Relaxed structures: ScAuGa

In ScAuGa, one Ga atom in 12 was replaced by Si, Cd or Hg. All runs used one cell of 36 atoms, in which the atoms and the lattice relaxed.

ScAuGa (P-6m2), relaxed in r2SCAN:
{"group": "P-6m2", "cell": {"a": 4.401, "c": 6.543}, "sites": [["Au", "2h", "1/3", "2/3", 0.2371], ["Ga", "2i", "2/3", "1/3", 0.2861], ["Sc", "1a", 0, 0, 0], ["Sc", "1b", 0, 0, 0.5]]}

ScAuGa (P-6m2), relaxed in PBEsol:
{"group": "P-6m2", "cell": {"a": 4.383, "c": 6.436}, "sites": [["Au", "2h", "1/3", "2/3", 0.2377], ["Ga", "2i", "2/3", "1/3", 0.2835], ["Sc", "1a", 0, 0, 0], ["Sc", "1b", 0, 0, 0.5]]}

ScAuGa (P-6m2), relaxed in HSE06:
{"group": "P-6m2", "cell": {"a": 4.417, "c": 6.523}, "sites": [["Au", "2h", "1/3", "2/3", 0.2398], ["Ga", "2i", "2/3", "1/3", 0.2846], ["Sc", "1a", 0, 0, 0], ["Sc", "1b", 0, 0, 0.5]]}

Si substituting for Ga in ScAuGa (P-6m2), 1 in 12, relaxed in r2SCAN:
{"group": "P31m", "cell": {"a": 7.609, "c": 13.088}, "sites": [["Au", "3c", 0, 0.6669, 0.6178], ["Au", "3c", 0, 0.6669, 0.8824], ["Au", "3c", 0, 0.6672, 0.3819], ["Au", "3c", 0, 0.6741, 0.1182], ["Ga", "1a", 0, 0, 0.3556], ["Ga", "1a", 0, 0, 0.6427], ["Ga", "1a", 0, 0, 0.8569], ["Ga", "2b", "1/3", "2/3", 0.1426], ["Ga", "2b", "1/3", "2/3", 0.3574], ["Ga", "2b", "1/3", "2/3", 0.6427], ["Ga", "2b", "1/3", "2/3", 0.8567], ["Sc", "3c", 0, 0.3336, 0.5002], ["Sc", "3c", 0, 0.3338, 0.7496], ["Sc", "3c", 0, 0.3349, 0.9989], ["Sc", "3c", 0, 0.3357, 0.2509], ["Si", "1a", 0, 0, 0.1462]]}

Si substituting for Ga in ScAuGa (P-6m2), 1 in 12, relaxed in PBEsol:
{"group": "P31m", "cell": {"a": 7.58, "c": 12.859}, "sites": [["Au", "3c", 0, 0.3263, 0.1188], ["Au", "3c", 0, 0.3328, 0.3814], ["Au", "3c", 0, 0.3331, 0.6186], ["Au", "3c", 0, 0.3332, 0.8814], ["Ga", "1a", 0, 0, 0.357], ["Ga", "1a", 0, 0, 0.6414], ["Ga", "1a", 0, 0, 0.8585], ["Ga", "2b", "1/3", "2/3", 0.1413], ["Ga", "2b", "1/3", "2/3", 0.3586], ["Ga", "2b", "1/3", "2/3", 0.6416], ["Ga", "2b", "1/3", "2/3", 0.8581], ["Sc", "3c", 0, 0.6643, 0.2506], ["Sc", "3c", 0, 0.6657, 0.9994], ["Sc", "3c", 0, 0.6661, 0.7498], ["Sc", "3c", 0, 0.6665, 0.4999], ["Si", "1a", 0, 0, 0.1443]]}

Si substituting for Ga in ScAuGa (P-6m2), 1 in 12, relaxed in HSE06:
{"group": "P31m", "cell": {"a": 7.631, "c": 13.061}, "sites": [["Au", "3c", 0, 0.6668, 0.1186], ["Au", "3c", 0, 0.6669, 0.3813], ["Au", "3c", 0, 0.6671, 0.6189], ["Au", "3c", 0, 0.6743, 0.8811], ["Ga", "1a", 0, 0, 0.142], ["Ga", "1a", 0, 0, 0.3584], ["Ga", "1a", 0, 0, 0.6429], ["Ga", "2b", "1/3", "2/3", 0.1427], ["Ga", "2b", "1/3", "2/3", 0.3581], ["Ga", "2b", "1/3", "2/3", 0.6419], ["Ga", "2b", "1/3", "2/3", 0.858], ["Sc", "3c", 0, 0.3338, 0.4998], ["Sc", "3c", 0, 0.3339, 0.2505], ["Sc", "3c", 0, 0.3345, 0.0012], ["Sc", "3c", 0, 0.335, 0.7491], ["Si", "1a", 0, 0, 0.854]]}

Cd substituting for Ga in ScAuGa (P-6m2), 1 in 12, relaxed in r2SCAN:
{"group": "P31m", "cell": {"a": 7.655, "c": 13.108}, "sites": [["Au", "3c", 0, 0.3329, 0.8809], ["Au", "3c", 0, 0.3334, 0.3778], ["Au", "3c", 0, 0.334, 0.621], ["Au", "3c", 0, 0.3467, 0.1205], ["Cd", "1a", 0, 0, 0.1141], ["Ga", "1a", 0, 0, 0.3927], ["Ga", "1a", 0, 0, 0.6089], ["Ga", "1a", 0, 0, 0.8813], ["Ga", "2b", "1/3", "2/3", 0.146], ["Ga", "2b", "1/3", "2/3", 0.3573], ["Ga", "2b", "1/3", "2/3", 0.6438], ["Ga", "2b", "1/3", "2/3", 0.8544], ["Sc", "3c", 0, 0.6587, 0.999], ["Sc", "3c", 0, 0.6622, 0.5003], ["Sc", "3c", 0, 0.6695, 0.2512], ["Sc", "3c", 0, 0.6705, 0.7492]]}

Cd substituting for Ga in ScAuGa (P-6m2), 1 in 12, relaxed in PBEsol:
{"group": "P31m", "cell": {"a": 7.642, "c": 12.789}, "sites": [["Au", "3c", 0, 0.6545, 0.8791], ["Au", "3c", 0, 0.6666, 0.3796], ["Au", "3c", 0, 0.6674, 0.1199], ["Au", "3c", 0, 0.6675, 0.6218], ["Cd", "1a", 0, 0, 0.8782], ["Ga", "1a", 0, 0, 0.1298], ["Ga", "1a", 0, 0, 0.3753], ["Ga", "1a", 0, 0, 0.6182], ["Ga", "2b", "1/3", "2/3", 0.1427], ["Ga", "2b", "1/3", "2/3", 0.3586], ["Ga", "2b", "1/3", "2/3", 0.6405], ["Ga", "2b", "1/3", "2/3", 0.857], ["Sc", "3c", 0, 0.334, 0.2504], ["Sc", "3c", 0, 0.3351, 0.749], ["Sc", "3c", 0, 0.338, 0.4995], ["Sc", "3c", 0, 0.34, 0.0011]]}

Cd substituting for Ga in ScAuGa (P-6m2), 1 in 12, relaxed in HSE06:
{"group": "P31m", "cell": {"a": 7.682, "c": 13.084}, "sites": [["Au", "3c", 0, 0.3323, 0.8801], ["Au", "3c", 0, 0.3332, 0.3769], ["Au", "3c", 0, 0.3337, 0.622], ["Au", "3c", 0, 0.3461, 0.1213], ["Cd", "1a", 0, 0, 0.1149], ["Ga", "1a", 0, 0, 0.3924], ["Ga", "1a", 0, 0, 0.6089], ["Ga", "1a", 0, 0, 0.8804], ["Ga", "2b", "1/3", "2/3", 0.1446], ["Ga", "2b", "1/3", "2/3", 0.3583], ["Ga", "2b", "1/3", "2/3", 0.6429], ["Ga", "2b", "1/3", "2/3", 0.8556], ["Sc", "3c", 0, 0.659, 0.9993], ["Sc", "3c", 0, 0.6631, 0.5001], ["Sc", "3c", 0, 0.6687, 0.251], ["Sc", "3c", 0, 0.6693, 0.7493]]}

Hg substituting for Ga in ScAuGa (P-6m2), 1 in 12, relaxed in r2SCAN:
{"group": "P31m", "cell": {"a": 7.657, "c": 13.103}, "sites": [["Au", "3c", 0, 0.6483, 0.8804], ["Au", "3c", 0, 0.6657, 0.3788], ["Au", "3c", 0, 0.6663, 0.622], ["Au", "3c", 0, 0.6667, 0.1195], ["Ga", "1a", 0, 0, 0.1202], ["Ga", "1a", 0, 0, 0.3908], ["Ga", "1a", 0, 0, 0.6065], ["Ga", "2b", "1/3", "2/3", 0.1454], ["Ga", "2b", "1/3", "2/3", 0.3562], ["Ga", "2b", "1/3", "2/3", 0.6428], ["Ga", "2b", "1/3", "2/3", 0.853], ["Hg", "1a", 0, 0, 0.8843], ["Sc", "3c", 0, 0.3275, 0.7493], ["Sc", "3c", 0, 0.3296, 0.2507], ["Sc", "3c", 0, 0.3374, 0.4998], ["Sc", "3c", 0, 0.3381, 0.0007]]}

Hg substituting for Ga in ScAuGa (P-6m2), 1 in 12, relaxed in PBEsol:
{"group": "P31m", "cell": {"a": 7.644, "c": 12.788}, "sites": [["Au", "3c", 0, 0.333, 0.1203], ["Au", "3c", 0, 0.3331, 0.6221], ["Au", "3c", 0, 0.3339, 0.379], ["Au", "3c", 0, 0.35, 0.8796], ["Ga", "1a", 0, 0, 0.1299], ["Ga", "1a", 0, 0, 0.3785], ["Ga", "1a", 0, 0, 0.6143], ["Ga", "2b", "1/3", "2/3", 0.1425], ["Ga", "2b", "1/3", "2/3", 0.3587], ["Ga", "2b", "1/3", "2/3", 0.6405], ["Ga", "2b", "1/3", "2/3", 0.8563], ["Hg", "1a", 0, 0, 0.8784], ["Sc", "3c", 0, 0.6625, 0.4995], ["Sc", "3c", 0, 0.6629, 0.0007], ["Sc", "3c", 0, 0.6667, 0.2504], ["Sc", "3c", 0, 0.6683, 0.7495]]}

Hg substituting for Ga in ScAuGa (P-6m2), 1 in 12, relaxed in HSE06:
{"group": "P31m", "cell": {"a": 7.683, "c": 13.082}, "sites": [["Au", "3c", 0, 0.6496, 0.8794], ["Au", "3c", 0, 0.6661, 0.3776], ["Au", "3c", 0, 0.6664, 0.6228], ["Au", "3c", 0, 0.6672, 0.1205], ["Ga", "1a", 0, 0, 0.1196], ["Ga", "1a", 0, 0, 0.391], ["Ga", "1a", 0, 0, 0.6073], ["Ga", "2b", "1/3", "2/3", 0.1442], ["Ga", "2b", "1/3", "2/3", 0.3571], ["Ga", "2b", "1/3", "2/3", 0.6419], ["Ga", "2b", "1/3", "2/3", 0.8546], ["Hg", "1a", 0, 0, 0.8845], ["Sc", "3c", 0, 0.3283, 0.7496], ["Sc", "3c", 0, 0.3309, 0.2506], ["Sc", "3c", 0, 0.3364, 0.5], ["Sc", "3c", 0, 0.3383, 0.0003]]}
